Relaxed structures: Pnnm FeAs2(101) on C2/m Ga2O3(100)

1 cell of FeAs2(101) on 2 of Ga2O3(100), with [010] along [001]; the film is strained by +1.8% and −2.4% in the plane and +0.1% along its normal. The learned potential PET-MAD placed the film on the substrate, for up to three pairs of terminations. DFT then relaxed up to 6 Å on each side of the interface, with the rest of the substrate held and the rest of the film rigid, and the same atoms of each slab alone.

The interface (36 As, 18 Fe, 32 Ga and 48 O atoms), relaxed in r2SCAN+rVV10:
134
Lattice="0 5.807 0 -6.0793 0 0 0 0 60.48" pbc="T T F"
O -4.562 1.219 7.922
O -1.522 1.219 7.922
O -4.56 4.522 7.941
O -1.52 4.522 7.941
Ga -3.042 5.777 8.199
Ga -0.002 5.777 8.199
Ga -4.56 2.866 8.8
Ga -1.52 2.866 8.8
O -3.04 2.854 9.862
O 0 2.854 9.862
O -3.04 5.8 10.09
O 0 5.8 10.09
Ga -4.559 5.769 11.104
Ga -1.52 5.769 11.104
Ga -3.042 2.958 11.81
Ga -0.002 2.958 11.81
O -4.561 4.153 11.945
O -1.522 4.153 11.945
O -4.561 1.573 12.015
O -1.521 1.573 12.015
O -3.04 2.749 13.834
O 0 2.749 13.834
O -3.04 0.141 13.922
O 0 0.141 13.922
Ga -4.559 1.353 14.002
Ga -1.52 1.353 14.002
Ga -3.04 4.341 14.81
Ga 0 4.341 14.81
O -4.559 4.299 15.848
O -1.52 4.299 15.848
O -4.559 1.485 15.932
O -1.52 1.485 15.932
Ga -3.04 1.442 16.971
Ga 0 1.442 16.971
Ga -4.559 4.431 17.779
Ga -1.52 4.431 17.779
O -3.04 3.035 17.947
O 0 3.035 17.947
O -3.04 5.643 17.858
O 0 5.643 17.858
O -4.559 4.206 19.775
O -1.52 4.206 19.775
O -4.559 1.599 19.863
O -1.52 1.599 19.863
Ga -3.04 2.811 19.943
Ga 0 2.811 19.943
Ga -4.559 5.799 20.751
Ga -1.52 5.799 20.751
O -3.04 5.756 21.79
O 0 5.756 21.79
O -3.04 2.943 21.873
O 0 2.943 21.873
Ga -4.559 2.9 22.912
Ga -1.52 2.9 22.912
Ga -3.04 0.081 23.72
Ga 0 0.081 23.72
O -4.559 1.293 23.8
O -1.52 1.293 23.8
O -4.559 4.492 23.888
O -1.52 4.492 23.888
O -6.076 5.664 25.709
O -3.036 5.66 25.707
O -6.074 3.072 25.774
O -3.035 3.069 25.787
Ga -4.556 4.272 25.889
Ga -1.515 4.271 25.889
Ga -6.073 1.466 26.641
Ga -3.034 1.455 26.645
O -4.556 1.426 27.669
O -1.513 1.432 27.668
O -4.561 4.393 27.835
O -1.517 4.386 27.834
Ga -3.039 4.346 28.876
Ga 0 4.399 28.883
Ga -4.555 1.456 29.578
Ga -1.516 1.469 29.576
O -3.031 0.188 29.749
O -6.074 2.736 29.726
O -3.039 2.714 29.806
O 0 0.208 29.851
As -5.403 3.71 32.076
As -2.368 4.991 32.077
Fe -3.254 2.948 32.384
Fe -0.21 5.76 32.371
As -4.125 0.81 32.703
As -1.089 2.09 32.696
As -4.049 3.687 34.437
As -1.01 5.024 34.43
Fe -4.891 0.01 34.843
Fe -1.848 2.894 34.842
As -2.715 0.8 35.301
As -5.755 2.104 35.299
As -2.646 3.694 36.915
As -5.696 5.018 36.908
Fe -3.497 0 37.365
Fe -0.456 2.904 37.364
As -1.298 0.791 37.817
As -4.344 2.114 37.813
As -1.248 3.694 39.431
As -4.298 5.018 39.424
Fe -2.1 0 39.881
Fe -5.138 2.904 39.879
As -5.979 0.791 40.333
As -2.947 2.114 40.329
As -5.93 3.694 41.946
As -2.901 5.018 41.939
Fe -0.702 0 42.396
Fe -3.74 2.904 42.395
As -4.582 0.791 42.848
As -1.549 2.114 42.844
As -4.532 3.694 44.462
As -1.503 5.018 44.455
Fe -5.384 0 44.912
Fe -2.343 2.904 44.91
As -3.184 0.791 45.364
As -0.151 2.114 45.36
As -3.135 3.694 46.977
As -0.105 5.018 46.97
Fe -3.986 0 47.427
Fe -0.945 2.904 47.425
As -1.786 0.791 47.879
As -4.833 2.114 47.875
As -1.719 3.705 49.507
As -4.76 5.007 49.502
Fe -5.644 2.916 49.912
Fe -2.606 5.797 49.912
As -0.407 0.792 50.354
As -3.445 2.113 50.353
As -0.274 3.71 52.193
As -3.315 5.005 52.189
Fe -1.158 0.054 52.362
Fe -4.199 2.854 52.363
As -5.111 0.834 52.797
As -2.072 2.075 52.801

The strained slab of Pnnm FeAs2(101) alone (36 As and 18 Fe atoms), relaxed in r2SCAN+rVV10:
54
Lattice="0 5.807 0 -6.0793 0 0 0 0 34.56" pbc="T T F"
As -2.343 4.986 6.849
As -5.382 3.731 6.851
Fe -3.254 2.972 7.319
Fe -0.214 5.745 7.318
As -4.134 0.807 7.552
As -1.094 2.102 7.552
As -4.028 3.704 9.319
As -0.991 5.014 9.317
Fe -4.86 0.017 9.741
Fe -1.82 2.893 9.741
As -2.7 0.8 10.175
As -5.739 2.11 10.172
As -2.635 3.697 11.801
As -5.685 5.021 11.794
Fe -0.445 2.907 12.249
Fe -3.486 0.003 12.251
As -1.286 0.794 12.703
As -4.333 2.117 12.699
As -1.237 3.697 14.316
As -4.287 5.021 14.309
Fe -2.089 0.003 14.766
Fe -5.127 2.907 14.764
As -5.968 0.794 15.218
As -2.936 2.117 15.214
As -5.919 3.697 16.832
As -2.89 5.021 16.825
Fe -0.691 0.003 17.281
Fe -3.729 2.907 17.28
As -4.571 0.794 17.733
As -1.538 2.117 17.73
As -4.521 3.697 19.347
As -1.492 5.021 19.34
Fe -5.373 0.003 19.797
Fe -2.332 2.907 19.795
As -3.173 0.794 20.249
As -0.14 2.117 20.245
As -3.124 3.697 21.863
As -0.095 5.021 21.855
Fe -3.975 0.003 22.312
Fe -0.934 2.907 22.311
As -1.775 0.794 22.764
As -4.822 2.117 22.76
As -1.708 3.708 24.393
As -4.749 5.01 24.388
Fe -5.633 2.919 24.798
Fe -2.595 5.8 24.798
As -0.396 0.795 25.239
As -3.434 2.116 25.239
As -0.263 3.713 27.078
As -3.304 5.008 27.075
Fe -1.147 0.057 27.247
Fe -4.188 2.857 27.248
As -5.1 0.837 27.683
As -2.061 2.078 27.686
